Relaxed crystal structures

Gd2Os (P21/m), relaxed in r2SCAN+rVV10:
{"group": "P2_1/m", "cell": {"a": 7.285, "b": 4.522, "c": 8.746, "beta": 94.16}, "sites": [["Gd", "2e", 0.8598, 0.25, 0.0715], ["Gd", "2e", 0.3443, 0.25, 0.4206], ["Gd", "2e", 0.9932, 0.25, 0.6623], ["Gd", "2e", 0.4724, 0.25, 0.8294], ["Os", "2e", 0.2619, 0.25, 0.0978], ["Os", "2e", 0.7441, 0.25, 0.3884]]}

VSe5 (P-1), relaxed in r2SCAN+rVV10:
{"group": "P-1", "cell": {"a": 8.629, "b": 5.541, "c": 6.363, "alpha": 92.38, "beta": 75.02, "gamma": 89.74}, "sites": [["V", "2i", 0.0382, 0.0139, 0.2429], ["Se", "2i", 0.3047, 0.1367, -0.0475], ["Se", "2i", 0.0916, 0.6807, -0.0475], ["Se", "2i", 0.1342, 0.2942, 0.5146], ["Se", "2i", 0.2363, 0.905, 0.4655], ["Se", "2i", 0.4868, 0.3267, 0.1105]]}
